Relaxed surfaces of Zr3Nb6C8 (P-31m)

Miller indices refer to the conventional cell with roughly a = 5.6 Å, c = 7.9 Å. A slab's termination, or an adsorbate's site, needn't be the most stable one. Unless it was free, the lattice is the bulk crystal's, which may come from another functional.

A (2-1-12) slab (32 C, 24 Nb and 12 Zr atoms), relaxed in r2SCAN:
68
Lattice="9.6493 0 0 0 9.678 0 0 0 22.0538" pbc="T T F"
C 4.825 4.713 7.494
C 1.63 1.642 7.554
C 8.019 1.642 7.554
C 1.628 4.773 7.564
C 8.022 4.773 7.564
Zr 3.216 6.496 7.631
Zr 6.433 6.496 7.631
C 1.603 8.197 7.614
C 8.046 8.197 7.614
C 4.825 8.252 7.614
Nb 3.092 3.322 7.73
Nb 6.557 3.322 7.73
Zr 0 6.531 7.698
Nb 0 0.09 7.834
Nb 0 3.152 7.776
Nb 3.052 9.657 7.797
Nb 6.597 9.657 7.797
C 3.204 3.197 9.809
C 6.446 3.197 9.809
Nb 4.825 8.164 9.809
C 3.217 0.034 9.878
C 6.432 0.034 9.878
Nb 1.649 1.623 9.909
Nb 8 1.623 9.909
C 0 3.199 9.851
Zr 1.604 4.882 9.93
Zr 4.825 4.916 9.905
Zr 8.045 4.882 9.93
C 0 6.549 9.92
C 3.215 6.558 9.878
C 6.434 6.558 9.878
Nb 4.825 1.575 9.996
Nb 1.681 8.08 9.972
Nb 7.969 8.08 9.972
Nb 3.144 0.052 12.082
Nb 6.505 0.052 12.082
C 4.825 1.583 12.134
Zr 0 3.216 12.149
Zr 3.221 3.249 12.124
Zr 6.429 3.249 12.124
Nb 3.176 6.509 12.145
Nb 6.473 6.509 12.145
Nb 0 6.557 12.057
C 1.609 1.574 12.176
C 8.04 1.574 12.176
C 1.621 4.935 12.245
C 4.825 4.933 12.203
C 8.028 4.935 12.245
C 1.607 8.098 12.176
C 8.042 8.098 12.176
Nb 0 9.646 12.244
Nb 4.825 8.041 14.22
Nb 1.733 4.81 14.324
Nb 7.917 4.81 14.324
Nb 4.825 4.98 14.277
Nb 1.773 8.152 14.256
Nb 7.877 8.152 14.256
Zr 1.609 1.636 14.423
Zr 4.825 1.601 14.356
Zr 8.041 1.636 14.423
C 0 9.558 14.439
C 3.222 9.613 14.439
C 6.427 9.613 14.439
C 3.197 3.358 14.49
C 6.452 3.358 14.49
C 3.194 6.49 14.499
C 6.455 6.49 14.499
C 0 3.419 14.56

A (2-1-12) slab with CO added as an adsorbate (33 C, 24 Nb, 1 O and 12 Zr atoms), relaxed in r2SCAN with the first 34 atoms held:
70
Lattice="9.6493 0 0 0 9.678 0 0 0 22.0538" pbc="T T F"
C 4.825 4.713 6.244
C 1.63 1.642 6.304
C 8.019 1.642 6.304
C 1.628 4.773 6.314
C 8.022 4.773 6.314
Zr 0 6.531 6.448
Zr 3.216 6.496 6.381
Zr 6.433 6.496 6.381
C 1.603 8.197 6.364
C 8.046 8.197 6.364
C 4.825 8.252 6.364
Nb 0 3.152 6.526
Nb 3.092 3.322 6.48
Nb 6.557 3.322 6.48
Nb 3.052 9.657 6.547
Nb 6.597 9.657 6.547
Nb 0 0.09 6.584
C 3.217 0.034 8.628
C 6.432 0.034 8.628
C 0 3.199 8.601
C 3.204 3.197 8.559
C 6.446 3.197 8.559
C 3.215 6.558 8.628
C 6.434 6.558 8.628
Nb 4.825 8.164 8.559
Nb 1.649 1.623 8.659
Nb 4.825 1.575 8.746
Nb 8 1.623 8.659
Zr 1.604 4.882 8.68
Zr 4.825 4.916 8.655
Zr 8.045 4.882 8.68
C 0 6.549 8.67
Nb 1.681 8.08 8.722
Nb 7.969 8.08 8.722
Nb 3.144 0.057 10.833
Nb 6.506 0.058 10.841
C 1.608 1.576 10.938
C 4.827 1.579 10.901
C 8.039 1.578 10.938
Zr 0.002 3.207 10.895
Zr 6.427 3.249 10.887
Zr 3.218 3.251 10.889
Nb 3.183 6.509 10.89
Nb 6.459 6.515 10.876
Nb 0.018 6.554 10.879
C 1.613 8.104 10.939
C 8.046 8.099 10.92
C 1.61 4.934 11.002
C 4.823 4.928 10.954
C 8.038 4.94 10.987
Nb 0.006 9.653 11.001
Nb 7.959 4.895 13.05
Nb 4.823 4.956 13.017
Nb 1.724 8.081 13.041
Nb 4.835 8.061 12.956
Nb 7.919 8.077 12.992
Zr 4.821 1.602 13.133
Nb 1.648 4.858 13.109
C 3.301 6.502 13.135
C 9.648 9.628 13.143
Zr 1.606 1.641 13.188
Zr 8.029 1.651 13.187
C 3.175 3.356 13.243
C 6.399 6.491 13.176
C 3.205 9.603 13.193
C 6.419 9.623 13.205
C 0.006 3.35 13.277
C 6.435 3.337 13.255
C 9.527 6.509 13.41
O 0.867 6.513 14.351
